Relaxed point defects in AlO2Zn2N (P63mc)

Each is one defect in a periodic cell, named by the atoms that it adds and removes. Nearby atoms may have rearranged, and its site needn't be the most stable one. Unless it was free, the lattice is the bulk crystal's, which may come from another functional.

One O vacancy (Al18N18O35Zn36, charge +2), relaxed in r2SCAN:
107
Lattice="9.4781 0 0 4.7391 8.2083 0 0 0 15.5815" pbc="T T T"
Al 9.474 1.822 0.032
Al 4.736 4.559 0.041
Al 9.475 7.295 0.021
Al 3.168 1.835 0.059
Al 6.303 1.836 0.06
Al 7.878 4.562 0.059
Al 11.073 4.563 0.059
Al 6.312 7.277 0.059
Al 12.639 7.276 0.06
O 9.472 1.82 1.844
O 9.473 7.293 1.834
O 3.15 1.816 1.866
O 6.319 1.817 1.866
O 4.734 4.556 1.856
O 7.9 4.554 1.865
O 11.047 4.555 1.865
O 6.315 7.3 1.865
O 12.632 7.299 1.866
Zn 4.734 0.897 2.636
Zn 3.156 3.645 2.642
Zn 6.309 3.647 2.642
Zn 4.734 6.374 2.642
Zn 7.901 6.385 2.634
Zn 11.043 6.386 2.636
Zn 1.565 0.913 2.66
Zn 7.899 0.911 2.661
Zn 9.473 3.633 2.66
O 4.742 0.912 4.543
O 3.162 3.651 4.549
O 6.32 3.653 4.549
O 4.743 6.384 4.549
O 7.906 6.39 4.541
O 11.058 6.388 4.543
O 1.569 0.92 4.575
O 7.912 0.921 4.576
O 9.479 3.636 4.574
Zn 3.171 1.831 5.324
Zn 6.313 1.834 5.324
Zn 4.742 4.563 5.332
Zn 7.894 4.573 5.323
Zn 11.068 4.57 5.323
Zn 6.326 7.287 5.323
Zn 9.483 7.301 5.331
Zn 12.641 7.287 5.324
Zn 9.481 1.827 5.373
N 3.168 1.827 7.318
N 6.311 1.829 7.318
N 4.739 4.56 7.323
N 7.89 4.566 7.317
N 11.065 4.566 7.318
N 6.32 7.286 7.317
N 9.479 7.297 7.323
N 12.638 7.287 7.318
N 9.478 1.824 7.424
Al 1.629 0.885 7.771
Al 4.742 0.911 7.8
Al 7.854 0.887 7.772
Al 3.165 3.652 7.797
Al 6.316 3.654 7.798
Al 9.479 3.705 7.771
Al 4.742 6.379 7.798
Al 7.904 6.388 7.799
Al 11.058 6.388 7.8
O 1.636 0.884 9.638
O 4.746 0.915 9.639
O 7.856 0.888 9.64
O 3.161 3.651 9.636
O 6.326 3.654 9.637
O 9.482 3.713 9.638
O 4.746 6.389 9.637
O 7.907 6.39 9.637
O 11.063 6.392 9.638
Zn 9.487 1.83 9.817
Zn 3.188 1.841 10.387
Zn 6.305 1.844 10.388
Zn 4.743 4.564 10.39
Zn 7.883 4.581 10.388
Zn 11.084 4.58 10.387
Zn 6.328 7.274 10.388
Zn 9.485 7.302 10.389
Zn 12.647 7.276 10.387
O 3.13 1.836 12.317
O 6.341 1.836 12.318
O 7.899 4.532 12.318
O 11.053 4.53 12.317
O 4.737 4.559 12.319
O 6.295 7.311 12.318
O 9.476 7.295 12.327
O 12.659 7.309 12.318
Zn 4.734 0.921 13.114
Zn 3.174 3.657 13.146
Zn 6.296 3.657 13.147
Zn 4.736 6.36 13.147
Zn 7.887 6.377 13.115
Zn 11.064 6.375 13.114
Zn 1.837 0.76 13.234
Zn 7.631 0.757 13.236
Zn 9.475 3.946 13.234
N 1.579 0.911 15.126
N 4.738 0.918 15.101
N 7.895 0.91 15.126
N 3.159 3.648 15.123
N 6.317 3.648 15.124
N 9.477 3.649 15.126
N 4.739 6.384 15.124
N 7.893 6.381 15.101
N 11.061 6.382 15.101

One N vacancy (Al18N17O36Zn36, charge +3), relaxed in r2SCAN:
107
Lattice="9.4781 0 0 4.7391 8.2083 0 0 0 15.5815" pbc="T T T"
Al 3.167 1.826 0.024
Al 6.313 1.827 0.024
Al 4.739 4.558 0.026
Al 7.891 4.563 0.023
Al 11.066 4.562 0.023
Al 6.319 7.285 0.023
Al 9.479 7.294 0.03
Al 12.639 7.286 0.023
Al 9.479 1.822 0.055
O 3.178 1.833 1.858
O 6.298 1.835 1.858
O 9.477 1.822 1.918
O 4.737 4.555 1.857
O 7.876 4.57 1.857
O 11.078 4.569 1.857
O 6.317 7.268 1.858
O 9.478 7.294 1.864
O 12.639 7.269 1.857
Zn 1.632 0.876 2.528
Zn 7.843 0.876 2.527
Zn 9.476 3.709 2.527
Zn 4.738 0.903 2.604
Zn 3.168 3.651 2.602
Zn 6.305 3.653 2.601
Zn 4.738 6.364 2.601
Zn 7.903 6.385 2.604
Zn 11.052 6.384 2.604
O 1.619 0.888 4.519
O 4.744 0.907 4.544
O 7.868 0.893 4.518
O 3.162 3.648 4.543
O 6.321 3.651 4.542
O 9.479 3.694 4.518
O 4.744 6.382 4.542
O 7.91 6.39 4.544
O 11.057 6.39 4.544
Zn 9.484 1.828 4.697
Zn 3.181 1.835 5.272
Zn 6.307 1.838 5.27
Zn 4.742 4.56 5.31
Zn 7.883 4.575 5.271
Zn 11.08 4.572 5.271
Zn 6.324 7.274 5.272
Zn 9.485 7.299 5.298
Zn 12.646 7.277 5.27
N 3.167 1.839 7.289
N 6.309 1.836 7.288
N 4.741 4.557 7.317
N 7.878 4.562 7.288
N 11.076 4.556 7.287
N 6.311 7.273 7.29
N 9.481 7.294 7.319
N 12.646 7.277 7.287
Al 4.739 0.919 7.796
Al 3.177 3.658 7.822
Al 6.306 3.654 7.821
Al 4.739 6.364 7.822
Al 7.898 6.382 7.798
Al 11.066 6.377 7.797
Al 1.948 0.696 7.948
Al 7.538 0.701 7.948
Al 9.477 4.072 7.948
O 1.564 0.922 9.626
O 4.746 0.922 9.61
O 7.926 0.925 9.625
O 3.155 3.643 9.628
O 6.333 3.644 9.627
O 9.481 3.624 9.626
O 4.744 6.393 9.628
O 7.898 6.381 9.61
O 11.071 6.382 9.61
Zn 4.746 4.56 10.431
Zn 9.487 7.299 10.428
Zn 9.487 1.825 10.491
Zn 3.196 1.854 10.476
Zn 6.299 1.856 10.476
Zn 7.865 4.572 10.476
Zn 11.104 4.573 10.476
Zn 6.315 7.255 10.477
Zn 12.657 7.259 10.476
O 4.738 4.554 12.325
O 9.477 7.291 12.319
O 3.155 1.814 12.354
O 6.323 1.815 12.355
O 9.478 1.819 12.364
O 7.903 4.555 12.354
O 11.051 4.555 12.353
O 6.319 7.295 12.355
O 12.636 7.296 12.354
Zn 1.578 0.904 13.177
Zn 4.738 0.892 13.157
Zn 7.897 0.904 13.176
Zn 3.164 3.646 13.156
Zn 6.309 3.647 13.156
Zn 9.476 3.642 13.176
Zn 4.737 6.366 13.157
Zn 7.908 6.385 13.157
Zn 11.044 6.386 13.156
N 4.742 0.909 15.129
N 3.164 3.648 15.127
N 6.319 3.649 15.128
N 4.741 6.381 15.128
N 7.904 6.386 15.129
N 11.058 6.385 15.128
N 1.58 0.912 15.156
N 7.903 0.912 15.156
N 9.48 3.646 15.156

One N vacancy (Al18N17O36Zn36, charge +1), loosely relaxed in r2SCAN:
107
Lattice="9.4781 0 0 4.7391 8.2083 0 0 0 15.5815" pbc="T T T"
Al 3.155 1.82 0.029
Al 6.321 1.821 0.029
Al 9.477 1.822 0.03
Al 4.739 4.559 0.016
Al 7.901 4.556 0.028
Al 11.054 4.555 0.029
Al 6.318 7.299 0.028
Al 9.477 7.294 0.018
Al 12.637 7.298 0.029
O 4.738 4.557 1.847
O 9.477 7.293 1.848
O 3.145 1.813 1.863
O 6.33 1.813 1.863
O 9.476 1.821 1.862
O 7.911 4.549 1.863
O 11.043 4.549 1.863
O 6.317 7.31 1.863
O 12.636 7.309 1.864
Zn 4.737 0.906 2.603
Zn 3.158 3.645 2.604
Zn 6.316 3.645 2.604
Zn 4.737 6.38 2.604
Zn 7.896 6.381 2.603
Zn 11.055 6.381 2.604
Zn 1.56 0.919 2.661
Zn 7.912 0.918 2.662
Zn 9.476 3.625 2.661
O 4.742 0.911 4.534
O 3.168 3.651 4.532
O 6.321 3.653 4.532
O 4.746 6.381 4.532
O 7.905 6.386 4.534
O 11.062 6.383 4.535
O 1.539 0.937 4.603
O 7.941 0.934 4.603
O 9.482 3.597 4.604
Zn 3.168 1.834 5.3
Zn 6.317 1.836 5.301
Zn 4.746 4.562 5.318
Zn 7.894 4.564 5.305
Zn 11.073 4.559 5.302
Zn 6.322 7.288 5.305
Zn 9.485 7.298 5.315
Zn 12.649 7.286 5.303
Zn 9.48 1.823 5.533
N 3.172 1.833 7.303
N 6.312 1.836 7.304
N 4.742 4.561 7.314
N 7.886 4.564 7.309
N 11.079 4.561 7.305
N 6.321 7.279 7.31
N 9.48 7.295 7.314
N 12.644 7.278 7.306
Al 1.69 0.848 7.8
Al 4.744 0.904 7.81
Al 7.798 0.85 7.801
Al 3.177 3.652 7.811
Al 6.312 3.656 7.811
Al 9.481 3.775 7.8
Al 4.745 6.373 7.812
Al 7.907 6.385 7.808
Al 11.054 6.387 7.809
O 1.557 0.927 9.586
O 4.745 0.91 9.628
O 7.93 0.926 9.588
O 3.165 3.647 9.629
O 6.326 3.647 9.629
O 9.484 3.614 9.585
O 4.746 6.385 9.63
O 7.907 6.385 9.628
O 11.063 6.384 9.628
Zn 3.166 1.829 10.408
Zn 6.326 1.829 10.41
Zn 9.485 1.823 10.441
Zn 4.748 4.561 10.421
Zn 7.904 4.559 10.408
Zn 11.068 4.557 10.408
Zn 6.324 7.295 10.408
Zn 9.486 7.296 10.427
Zn 12.648 7.294 10.41
O 3.154 1.817 12.315
O 6.321 1.817 12.316
O 9.476 1.819 12.333
O 4.738 4.556 12.331
O 7.902 4.553 12.314
O 11.052 4.553 12.315
O 6.318 7.297 12.315
O 9.477 7.292 12.334
O 12.635 7.297 12.317
Zn 1.58 0.904 13.134
Zn 4.735 0.911 13.127
Zn 7.892 0.904 13.135
Zn 3.153 3.64 13.126
Zn 6.32 3.64 13.126
Zn 9.475 3.646 13.134
Zn 4.737 6.384 13.126
Zn 7.892 6.376 13.126
Zn 11.058 6.375 13.127
N 1.579 0.913 15.118
N 4.74 0.914 15.118
N 7.901 0.913 15.119
N 3.159 3.646 15.118
N 6.322 3.647 15.118
N 9.479 3.646 15.117
N 4.74 6.387 15.118
N 7.897 6.382 15.118
N 11.061 6.382 15.118

One N vacancy (Al18N17O36Zn36, charge +2, atomic moments summing to 0.4 μB), loosely relaxed in r2SCAN:
107
Lattice="9.4781 0 0 4.7391 8.2083 0 0 0 15.5815" pbc="T T T"
Al 3.161 1.823 0.023
Al 6.316 1.824 0.023
Al 9.477 1.822 0.041
Al 4.738 4.557 0.017
Al 7.895 4.56 0.022
Al 11.06 4.559 0.023
Al 6.318 7.29 0.022
Al 9.478 7.294 0.019
Al 12.638 7.29 0.022
O 4.736 4.554 1.848
O 3.16 1.822 1.858
O 6.314 1.824 1.857
O 9.476 1.821 1.888
O 7.892 4.559 1.856
O 11.059 4.558 1.857
O 6.316 7.286 1.856
O 9.478 7.293 1.851
O 12.638 7.286 1.856
Zn 1.595 0.893 2.583
Zn 4.737 0.903 2.599
Zn 7.876 0.894 2.582
Zn 3.162 3.647 2.599
Zn 6.31 3.648 2.599
Zn 9.474 3.668 2.584
Zn 4.737 6.369 2.598
Zn 7.9 6.383 2.599
Zn 11.053 6.382 2.6
O 1.601 0.9 4.55
O 4.746 0.909 4.534
O 7.884 0.901 4.548
O 3.163 3.648 4.535
O 6.324 3.652 4.534
O 4.747 6.384 4.534
O 7.911 6.39 4.533
O 11.061 6.388 4.534
O 9.481 3.671 4.55
Zn 9.481 1.825 5.009
Zn 3.188 1.836 5.294
Zn 6.303 1.841 5.295
Zn 4.744 4.561 5.311
Zn 7.883 4.58 5.296
Zn 11.085 4.576 5.295
Zn 6.33 7.271 5.296
Zn 9.488 7.299 5.307
Zn 12.647 7.271 5.295
N 3.172 1.834 7.299
N 6.31 1.839 7.3
N 4.738 4.558 7.313
N 7.885 4.564 7.302
N 11.074 4.563 7.3
N 6.317 7.28 7.302
N 9.479 7.294 7.315
N 12.648 7.278 7.3
Al 4.744 0.905 7.812
Al 3.173 3.655 7.817
Al 6.309 3.659 7.818
Al 4.745 6.368 7.818
Al 7.906 6.387 7.811
Al 11.057 6.39 7.812
Al 1.794 0.789 7.875
Al 7.692 0.791 7.875
Al 9.48 3.894 7.875
O 1.567 0.921 9.62
O 4.745 0.92 9.626
O 7.917 0.922 9.621
O 3.158 3.645 9.629
O 6.331 3.648 9.629
O 9.481 3.629 9.62
O 4.747 6.391 9.63
O 7.902 6.384 9.625
O 11.07 6.381 9.626
Zn 4.746 4.561 10.425
Zn 9.488 7.299 10.429
Zn 3.179 1.841 10.453
Zn 6.311 1.845 10.453
Zn 9.483 1.825 10.463
Zn 7.885 4.57 10.453
Zn 11.085 4.565 10.453
Zn 6.323 7.278 10.453
Zn 12.654 7.277 10.452
O 3.152 1.814 12.344
O 6.323 1.815 12.344
O 9.476 1.818 12.349
O 4.737 4.554 12.326
O 7.903 4.552 12.344
O 11.05 4.551 12.343
O 6.318 7.296 12.344
O 9.477 7.291 12.328
O 12.636 7.296 12.343
Zn 4.736 0.9 13.141
Zn 3.159 3.642 13.14
Zn 6.313 3.644 13.14
Zn 4.737 6.372 13.14
Zn 7.901 6.38 13.141
Zn 11.051 6.379 13.14
Zn 1.576 0.904 13.161
Zn 7.896 0.904 13.161
Zn 9.475 3.639 13.161
N 1.579 0.912 15.141
N 4.74 0.912 15.122
N 7.901 0.912 15.141
N 3.16 3.647 15.121
N 6.32 3.648 15.121
N 9.479 3.646 15.141
N 4.741 6.383 15.12
N 7.9 6.384 15.122
N 11.059 6.383 15.121

One Zn vacancy (Al18N18O36Zn35, charge -2), loosely relaxed in r2SCAN:
107
Lattice="9.4781 0 0 4.7391 8.2083 0 0 0 15.5815" pbc="T T T"
Al 3.158 1.82 0.011
Al 6.319 1.82 0.011
Al 4.739 4.559 0.009
Al 7.901 4.559 0.01
Al 11.054 4.559 0.01
Al 6.321 7.298 0.01
Al 9.477 7.295 0.01
Al 12.634 7.297 0.011
O 3.163 1.822 1.844
O 6.31 1.822 1.845
O 9.475 1.82 1.832
O 4.737 4.558 1.838
O 7.893 4.562 1.844
O 11.059 4.562 1.844
O 6.319 7.289 1.844
O 9.476 7.293 1.841
O 12.632 7.287 1.844
Zn 1.572 0.911 2.601
Zn 4.736 0.905 2.615
Zn 7.899 0.91 2.601
Zn 3.157 3.645 2.605
Zn 6.315 3.645 2.605
Zn 9.475 3.638 2.601
Zn 4.736 6.38 2.605
Zn 7.897 6.382 2.616
Zn 11.052 6.381 2.616
O 1.587 0.913 4.514
O 4.743 0.903 4.528
O 7.9 0.912 4.514
O 3.166 3.652 4.517
O 6.32 3.651 4.518
O 9.482 3.653 4.513
O 4.743 6.384 4.517
O 7.91 6.391 4.529
O 11.052 6.391 4.528
Zn 3.164 1.827 5.334
Zn 6.326 1.826 5.334
Zn 9.484 1.828 5.332
Zn 4.745 4.564 5.338
Zn 7.906 4.562 5.336
Zn 11.062 4.562 5.335
Zn 6.324 7.303 5.335
Zn 12.642 7.301 5.335
Zn 9.483 7.299 5.373
N 3.163 1.825 7.303
N 6.317 1.826 7.304
N 9.477 1.823 7.29
N 4.739 4.56 7.317
N 7.893 4.559 7.305
N 11.064 4.559 7.304
N 6.319 7.292 7.305
N 12.639 7.288 7.304
N 9.477 7.296 7.355
Al 3.158 3.645 7.819
Al 6.324 3.646 7.819
Al 4.743 6.391 7.819
Al 1.571 0.92 7.854
Al 4.742 0.926 7.851
Al 7.911 0.916 7.852
Al 9.481 3.637 7.854
Al 7.889 6.377 7.853
Al 11.069 6.378 7.851
O 1.683 0.862 9.6
O 7.808 0.856 9.599
O 3.175 3.657 9.639
O 6.312 3.654 9.639
O 9.482 3.762 9.6
O 4.744 6.376 9.639
O 4.746 0.938 9.667
O 7.879 6.376 9.669
O 11.082 6.372 9.666
Zn 3.094 1.823 10.419
Zn 6.404 1.82 10.422
Zn 7.944 4.503 10.42
Zn 11.021 4.497 10.42
Zn 4.746 4.563 10.412
Zn 9.483 7.299 10.388
Zn 6.287 7.372 10.425
Zn 12.674 7.365 10.42
O 4.739 4.559 12.342
O 9.477 7.293 12.33
O 3.174 1.826 12.352
O 6.302 1.825 12.353
O 7.887 4.569 12.353
O 11.068 4.569 12.353
O 6.322 7.281 12.355
O 12.631 7.28 12.352
O 9.476 1.821 12.481
Zn 1.552 0.927 13.093
Zn 4.737 0.903 13.111
Zn 7.922 0.924 13.093
Zn 3.154 3.642 13.111
Zn 6.322 3.642 13.112
Zn 9.477 3.614 13.092
Zn 4.736 6.389 13.112
Zn 7.9 6.383 13.111
Zn 11.051 6.383 13.11
N 1.591 0.907 15.134
N 4.74 0.911 15.119
N 7.89 0.907 15.135
N 3.162 3.649 15.118
N 6.32 3.649 15.119
N 9.48 3.66 15.134
N 4.74 6.385 15.119
N 7.901 6.385 15.119
N 11.058 6.385 15.118
Al 9.477 1.823 15.564

One Zn vacancy (Al18N18O36Zn35, charge -1, atomic moments summing to 0.9 μB), loosely relaxed in r2SCAN:
107
Lattice="9.4781 0 0 4.7391 8.2083 0 0 0 15.5815" pbc="T T T"
Al 3.168 1.824 0.012
Al 6.311 1.826 0.011
Al 4.739 4.559 0.01
Al 7.893 4.565 0.011
Al 11.064 4.566 0.011
Al 6.322 7.288 0.012
Al 9.478 7.295 0.014
Al 12.636 7.287 0.011
O 3.159 1.819 1.839
O 6.317 1.819 1.838
O 9.477 1.821 1.83
O 4.738 4.557 1.836
O 7.899 4.559 1.838
O 11.055 4.559 1.838
O 6.32 7.294 1.838
O 9.476 7.293 1.84
O 12.634 7.295 1.838
Zn 1.575 0.91 2.613
Zn 4.737 0.905 2.62
Zn 7.899 0.91 2.614
Zn 3.156 3.644 2.609
Zn 6.317 3.644 2.609
Zn 9.476 3.641 2.613
Zn 4.736 6.381 2.609
Zn 7.897 6.381 2.621
Zn 11.053 6.382 2.62
O 1.584 0.914 4.522
O 4.743 0.906 4.532
O 7.903 0.914 4.523
O 6.322 3.65 4.52
O 9.482 3.65 4.521
O 3.164 3.65 4.521
O 4.743 6.386 4.52
O 7.908 6.389 4.533
O 11.055 6.389 4.532
Zn 3.162 1.826 5.339
Zn 6.326 1.826 5.338
Zn 9.484 1.827 5.344
Zn 4.745 4.563 5.333
Zn 7.906 4.561 5.34
Zn 11.061 4.561 5.339
Zn 6.323 7.302 5.34
Zn 12.643 7.301 5.338
Zn 9.483 7.298 5.369
N 3.162 1.828 7.312
N 6.313 1.824 7.311
N 9.479 1.82 7.305
N 4.74 4.557 7.315
N 7.895 4.562 7.313
N 11.058 4.558 7.312
N 6.314 7.291 7.313
N 12.639 7.295 7.311
N 9.481 7.293 7.354
Al 4.739 0.92 7.844
Al 3.158 3.649 7.816
Al 6.325 3.646 7.814
Al 4.738 6.386 7.814
Al 7.891 6.382 7.843
Al 11.071 6.378 7.844
Al 1.573 0.917 7.858
Al 7.908 0.92 7.858
Al 9.477 3.634 7.859
O 1.666 0.869 9.618
O 7.822 0.868 9.617
O 3.173 3.656 9.639
O 6.312 3.655 9.638
O 9.482 3.745 9.617
O 4.742 6.375 9.638
O 4.743 0.934 9.666
O 7.884 6.377 9.665
O 11.08 6.376 9.665
Zn 3.102 1.824 10.403
Zn 6.386 1.824 10.401
Zn 7.935 4.509 10.403
Zn 11.029 4.51 10.403
Zn 4.744 4.563 10.397
Zn 9.482 7.297 10.386
Zn 6.293 7.354 10.403
Zn 12.67 7.355 10.401
O 3.167 1.826 12.344
O 6.31 1.827 12.342
O 4.738 4.558 12.329
O 7.889 4.564 12.344
O 11.065 4.563 12.344
O 6.319 7.285 12.344
O 9.478 7.295 12.328
O 12.637 7.285 12.342
O 9.477 1.823 12.585
Zn 1.598 0.898 13.098
Zn 4.738 0.904 13.107
Zn 7.876 0.897 13.096
Zn 3.161 3.648 13.109
Zn 6.314 3.648 13.109
Zn 9.477 3.67 13.097
Zn 4.738 6.378 13.109
Zn 7.902 6.385 13.107
Zn 11.052 6.385 13.107
N 1.589 0.909 15.116
N 4.742 0.91 15.111
N 7.894 0.909 15.115
N 3.161 3.648 15.111
N 6.321 3.649 15.111
N 9.481 3.657 15.116
N 4.742 6.385 15.111
N 7.902 6.386 15.111
N 11.058 6.387 15.111
Al 9.479 1.823 15.58

One Al vacancy (Al17N18O36Zn36, charge -3), loosely relaxed in r2SCAN:
107
Lattice="9.4781 0 0 4.7391 8.2083 0 0 0 15.5815" pbc="T T T"
Al 3.138 1.812 0.013
Al 6.337 1.809 0.013
Al 7.918 4.549 0.014
Al 11.037 4.546 0.012
Al 4.741 4.561 0.027
Al 6.319 7.318 0.014
Al 9.476 7.294 0.01
Al 12.634 7.319 0.015
O 3.19 1.838 1.866
O 6.284 1.837 1.867
O 4.738 4.56 1.869
O 7.867 4.579 1.867
O 11.085 4.579 1.866
O 6.32 7.259 1.868
O 9.476 7.294 1.864
O 12.632 7.259 1.868
O 9.475 1.823 2.376
Zn 1.588 0.904 2.516
Zn 7.883 0.904 2.516
Zn 9.475 3.661 2.519
Zn 4.736 0.906 2.602
Zn 3.151 3.642 2.6
Zn 6.324 3.641 2.601
Zn 4.736 6.391 2.602
Zn 7.898 6.383 2.602
Zn 11.053 6.383 2.603
O 4.742 0.911 4.542
O 3.169 3.656 4.543
O 6.314 3.655 4.543
O 4.741 6.38 4.544
O 7.904 6.39 4.543
O 11.057 6.39 4.543
O 1.643 0.881 4.55
O 7.84 0.881 4.552
O 9.481 3.721 4.551
Zn 9.481 1.827 5.142
Zn 3.165 1.827 5.313
Zn 6.321 1.827 5.314
Zn 4.743 4.565 5.319
Zn 7.902 4.567 5.314
Zn 11.061 4.568 5.314
Zn 6.324 7.301 5.314
Zn 9.481 7.3 5.316
Zn 12.639 7.301 5.315
N 9.477 1.824 7.246
N 3.165 1.828 7.316
N 6.312 1.829 7.317
N 4.738 4.561 7.316
N 7.892 4.563 7.316
N 11.063 4.564 7.317
N 6.318 7.291 7.317
N 9.477 7.296 7.316
N 12.638 7.29 7.318
Al 1.572 0.92 7.767
Al 4.741 0.914 7.807
Al 7.908 0.919 7.767
Al 9.48 3.64 7.767
Al 3.163 3.651 7.806
Al 6.318 3.652 7.806
Al 4.741 6.385 7.807
Al 7.899 6.386 7.809
Al 11.059 6.387 7.808
O 1.579 0.92 9.593
O 4.742 0.908 9.626
O 7.907 0.92 9.593
O 9.482 3.647 9.592
O 3.17 3.657 9.625
O 6.316 3.655 9.625
O 4.742 6.384 9.626
O 7.908 6.392 9.628
O 11.053 6.393 9.627
Zn 3.155 1.826 10.416
Zn 6.334 1.823 10.416
Zn 9.483 1.83 10.403
Zn 4.745 4.568 10.449
Zn 7.913 4.558 10.417
Zn 11.054 4.561 10.416
Zn 6.323 7.316 10.419
Zn 12.642 7.315 10.417
Zn 9.482 7.303 10.452
O 3.153 1.827 12.307
O 6.309 1.822 12.307
O 9.47 1.818 12.29
O 4.736 4.558 12.346
O 7.889 4.553 12.308
O 11.057 4.552 12.307
O 6.31 7.29 12.31
O 9.474 7.293 12.349
O 12.631 7.288 12.308
Zn 1.516 0.937 13.24
Zn 4.725 0.923 13.172
Zn 7.934 0.932 13.237
Zn 3.134 3.632 13.154
Zn 6.331 3.629 13.155
Zn 9.468 3.578 13.239
Zn 4.729 6.404 13.155
Zn 7.88 6.371 13.171
Zn 11.061 6.365 13.173
N 1.745 0.816 15.099
N 7.74 0.82 15.101
N 4.739 0.925 15.142
N 3.175 3.657 15.13
N 6.308 3.654 15.13
N 9.477 3.84 15.097
N 4.738 6.372 15.13
N 7.889 6.379 15.14
N 11.07 6.377 15.142

One Al vacancy (Al17N18O36Zn36, charge -2, atomic moments summing to 0.7 μB), loosely relaxed in r2SCAN:
107
Lattice="9.4781 0 0 4.7391 8.2083 0 0 0 15.5815" pbc="T T T"
Al 3.14 1.822 0.021
Al 6.307 1.859 0.049
Al 11.037 4.547 0.016
Al 4.738 4.559 0.032
Al 7.924 4.559 0.021
Al 6.327 7.313 0.026
Al 9.47 7.289 0.013
Al 12.658 7.27 0.048
O 3.181 1.834 1.86
O 6.3 1.834 1.874
O 4.74 4.561 1.867
O 7.879 4.577 1.865
O 11.078 4.576 1.858
O 6.323 7.273 1.867
O 9.481 7.299 1.856
O 12.636 7.276 1.874
O 9.46 1.806 2.136
Zn 9.477 3.62 2.536
Zn 1.56 0.922 2.556
Zn 4.732 0.909 2.608
Zn 7.901 0.913 2.601
Zn 3.149 3.644 2.606
Zn 6.331 3.651 2.613
Zn 4.746 6.393 2.614
Zn 7.902 6.385 2.605
Zn 11.051 6.379 2.608
O 4.741 0.913 4.541
O 3.166 3.654 4.541
O 6.316 3.653 4.546
O 9.481 3.687 4.539
O 4.741 6.383 4.546
O 7.903 6.388 4.541
O 11.058 6.388 4.541
O 1.615 0.898 4.552
O 7.864 0.894 4.577
Zn 9.484 1.832 5.245
Zn 3.161 1.827 5.319
Zn 6.316 1.829 5.326
Zn 4.742 4.564 5.321
Zn 7.909 4.562 5.316
Zn 11.055 4.562 5.316
Zn 6.325 7.304 5.319
Zn 9.481 7.3 5.319
Zn 12.638 7.294 5.326
N 3.163 1.823 7.32
N 6.314 1.829 7.325
N 9.472 1.822 7.291
N 4.735 4.56 7.317
N 7.896 4.558 7.318
N 11.06 4.565 7.318
N 6.318 7.296 7.32
N 9.473 7.295 7.316
N 12.638 7.289 7.325
Al 1.575 0.919 7.79
Al 4.742 0.911 7.81
Al 7.899 0.913 7.794
Al 3.16 3.649 7.804
Al 9.481 3.645 7.789
Al 6.316 3.654 7.809
Al 4.744 6.383 7.81
Al 7.897 6.383 7.807
Al 11.056 6.389 7.809
O 1.58 0.916 9.614
O 4.742 0.905 9.632
O 7.901 0.916 9.62
O 9.48 3.649 9.613
O 3.171 3.658 9.625
O 6.314 3.656 9.63
O 4.741 6.381 9.631
O 7.908 6.392 9.629
O 11.052 6.393 9.631
Zn 3.16 1.83 10.405
Zn 6.323 1.829 10.411
Zn 9.483 1.83 10.402
Zn 4.743 4.566 10.445
Zn 7.905 4.564 10.411
Zn 11.059 4.562 10.405
Zn 6.324 7.304 10.412
Zn 9.479 7.3 10.448
Zn 12.641 7.302 10.413
O 3.158 1.832 12.302
O 6.311 1.824 12.316
O 9.473 1.82 12.299
O 4.736 4.559 12.349
O 7.888 4.558 12.307
O 11.064 4.554 12.302
O 6.313 7.288 12.309
O 12.632 7.29 12.317
O 9.474 7.293 12.351
Zn 3.138 3.637 13.147
Zn 6.332 3.641 13.145
Zn 4.739 6.399 13.145
Zn 1.546 0.931 13.187
Zn 4.72 0.922 13.153
Zn 7.931 0.931 13.152
Zn 9.477 3.608 13.195
Zn 7.882 6.371 13.167
Zn 11.057 6.359 13.156
N 7.677 0.786 15.04
N 1.754 0.81 15.06
N 4.756 0.918 15.128
N 3.17 3.657 15.129
N 6.316 3.667 15.129
N 9.476 3.842 15.064
N 4.751 6.373 15.13
N 7.888 6.382 15.139
N 11.074 6.398 15.131
